Relaxed structures from a DFT study of TiCpCl2 adsorbed on N/Ti-terminated TiN(100)

They can include metastable forms and reference structures, such as a clean host or a free molecule. Learned potentials proposed many of the starting structures, and made any amorphous part.

A slab (C5Cl2H5N48Ti49), relaxed in rev-vdW-DF2 with the first 48 atoms held:
109
Lattice="10.7848 0 0 -4.148 9.9552 0 0 0 25" pbc="T T F"
N 0.01 0 6
Ti 2.084 0.415 6
N 4.158 0.83 6
Ti 6.232 1.244 6
N 8.306 1.659 6
Ti -0.405 2.074 6
N 1.669 2.489 6
Ti 3.743 2.904 6
N 5.817 3.318 6
Ti 7.891 3.733 6
N -0.82 4.148 6
Ti 1.254 4.563 6
N 3.328 4.978 6
Ti 5.402 5.392 6
N 7.476 5.807 6
Ti -1.234 6.222 6
N 0.84 6.637 6
Ti 2.914 7.052 6
N 4.988 7.466 6
Ti 7.062 7.881 6
N -1.649 8.296 6
Ti 0.425 8.711 6
N 2.499 9.126 6
Ti 4.573 9.54 6
Ti 0.01 0 8.115
N 2.084 0.415 8.115
Ti 4.158 0.83 8.115
N 6.232 1.244 8.115
Ti 8.306 1.659 8.115
N -0.405 2.074 8.115
Ti 1.669 2.489 8.115
N 3.743 2.904 8.115
Ti 5.817 3.318 8.115
N 7.891 3.733 8.115
Ti -0.82 4.148 8.115
N 1.254 4.563 8.115
Ti 3.328 4.978 8.115
N 5.402 5.392 8.115
Ti 7.476 5.807 8.115
N -1.234 6.222 8.115
Ti 0.84 6.637 8.115
N 2.914 7.052 8.115
Ti 4.988 7.466 8.115
N 7.062 7.881 8.115
Ti -1.649 8.296 8.115
N 0.425 8.711 8.115
Ti 2.499 9.126 8.115
N 4.573 9.54 8.115
Ti 2.084 0.415 10.211
N 4.156 0.826 10.231
Ti 6.228 1.245 10.215
N 8.305 1.658 10.241
Ti -0.408 2.082 10.21
N 1.666 2.486 10.231
Ti 3.746 2.909 10.219
Ti 7.875 3.759 10.226
N -0.824 4.148 10.238
Ti 1.256 4.56 10.215
Ti -1.259 6.21 10.217
N 0.839 6.636 10.241
Ti 2.943 7.047 10.227
Ti 7.041 7.85 10.221
N -1.653 8.294 10.239
Ti 0.433 8.711 10.21
N 2.5 9.121 10.238
Ti 4.57 9.514 10.217
N -4.139 9.951 10.239
N 5.817 3.328 10.266
N 3.336 4.981 10.266
N 7.47 5.806 10.261
N 4.988 7.461 10.26
Ti 5.414 5.411 10.379
Ti 0.018 0.007 12.224
Ti 4.14 0.812 12.217
Ti 8.319 1.655 12.224
Ti 1.659 2.465 12.216
Ti -0.816 4.137 12.228
Ti 0.83 6.648 12.224
Ti -1.647 8.306 12.224
Ti 2.486 9.126 12.228
N 3.724 2.875 12.339
Ti 5.824 3.257 12.285
Ti 3.268 4.961 12.287
N -1.202 6.228 12.325
N 7.077 7.904 12.346
N 4.565 9.575 12.323
N 2.081 0.411 12.381
N 6.227 1.237 12.39
N -0.409 2.068 12.379
N 7.904 3.71 12.354
N 1.248 4.556 12.389
Ti 7.517 5.818 12.369
N 2.886 7.056 12.355
Ti 4.982 7.511 12.367
N 0.42 8.705 12.379
N 5.393 5.38 12.469
Ti 5.436 5.465 14.514
H 5.006 2.39 14.637
H 2.738 3.916 14.606
Cl 4.89 7.746 14.849
Cl 7.757 5.804 14.855
C 4.839 3.311 15.192
C 3.646 4.117 15.172
C 5.682 3.824 16.213
C 3.783 5.106 16.182
H 3.063 5.891 16.398
H 6.674 3.453 16.457
C 5.038 4.931 16.817
H 5.457 5.571 17.59

A slab (C5Cl2H5N48Ti49), relaxed in rev-vdW-DF2 with the first 48 atoms held:
109
Lattice="10.7848 0 0 -4.148 9.9552 0 0 0 25" pbc="T T F"
N 0.01 0 6
Ti 2.084 0.415 6
N 4.158 0.83 6
Ti 6.232 1.244 6
N 8.306 1.659 6
Ti -0.405 2.074 6
N 1.669 2.489 6
Ti 3.743 2.904 6
N 5.817 3.318 6
Ti 7.891 3.733 6
N -0.82 4.148 6
Ti 1.254 4.563 6
N 3.328 4.978 6
Ti 5.402 5.392 6
N 7.476 5.807 6
Ti -1.234 6.222 6
N 0.84 6.637 6
Ti 2.914 7.052 6
N 4.988 7.466 6
Ti 7.062 7.881 6
N -1.649 8.296 6
Ti 0.425 8.711 6
N 2.499 9.126 6
Ti 4.573 9.54 6
Ti 0.01 0 8.115
N 2.084 0.415 8.115
Ti 4.158 0.83 8.115
N 6.232 1.244 8.115
Ti 8.306 1.659 8.115
N -0.405 2.074 8.115
Ti 1.669 2.489 8.115
N 3.743 2.904 8.115
Ti 5.817 3.318 8.115
N 7.891 3.733 8.115
Ti -0.82 4.148 8.115
N 1.254 4.563 8.115
Ti 3.328 4.978 8.115
N 5.402 5.392 8.115
Ti 7.476 5.807 8.115
N -1.234 6.222 8.115
Ti 0.84 6.637 8.115
N 2.914 7.052 8.115
Ti 4.988 7.466 8.115
N 7.062 7.881 8.115
Ti -1.649 8.296 8.115
N 0.425 8.711 8.115
Ti 2.499 9.126 8.115
N 4.573 9.54 8.115
N 0.012 0.004 10.238
Ti 2.102 0.425 10.224
Ti -0.427 2.07 10.226
N 1.67 2.489 10.245
Ti 3.77 2.886 10.244
Ti 7.877 3.705 10.243
N -0.824 4.147 10.243
Ti 1.258 4.557 10.209
N 3.326 4.974 10.235
Ti 5.401 5.38 10.205
N 7.478 5.807 10.235
Ti -1.231 6.222 10.211
N 0.838 6.638 10.235
Ti 2.91 7.056 10.216
N 4.987 7.471 10.233
Ti 7.061 7.89 10.21
N -1.649 8.298 10.236
Ti 0.424 8.733 10.215
Ti 4.56 9.568 10.213
N 4.164 0.833 10.261
Ti 6.228 1.266 10.338
N 8.298 1.659 10.259
N 5.818 3.313 10.266
N 2.496 9.137 10.253
Ti 1.664 2.495 12.234
Ti -0.82 4.156 12.235
Ti 3.304 4.993 12.221
Ti 7.494 5.829 12.219
Ti 0.829 6.633 12.223
Ti 4.994 7.478 12.214
Ti -1.653 8.288 12.225
Ti 2.505 9.079 12.246
Ti -4.126 9.948 12.225
Ti 4.12 0.801 12.347
Ti 8.35 1.648 12.345
Ti 5.806 3.386 12.338
N 5.396 5.429 12.331
N 0.425 8.682 12.315
N 4.581 9.516 12.312
N 2.069 0.409 12.365
N -0.389 2.076 12.367
N 3.716 2.927 12.389
N 7.907 3.766 12.391
N 1.249 4.565 12.378
N -1.233 6.225 12.379
N 2.912 7.054 12.386
N 7.061 7.883 12.378
N 6.228 1.253 12.503
H 5.548 4.881 14.444
Ti 6.103 1.848 14.605
Cl 4.318 0.298 14.863
Cl 8.345 1.095 14.865
C 5.69 4.061 15.141
H 3.605 3.301 15.471
H 7.898 4.082 15.531
C 4.654 3.301 15.76
C 6.909 3.711 15.791
C 5.233 2.511 16.787
C 6.618 2.761 16.805
H 4.708 1.789 17.405
H 7.348 2.266 17.439
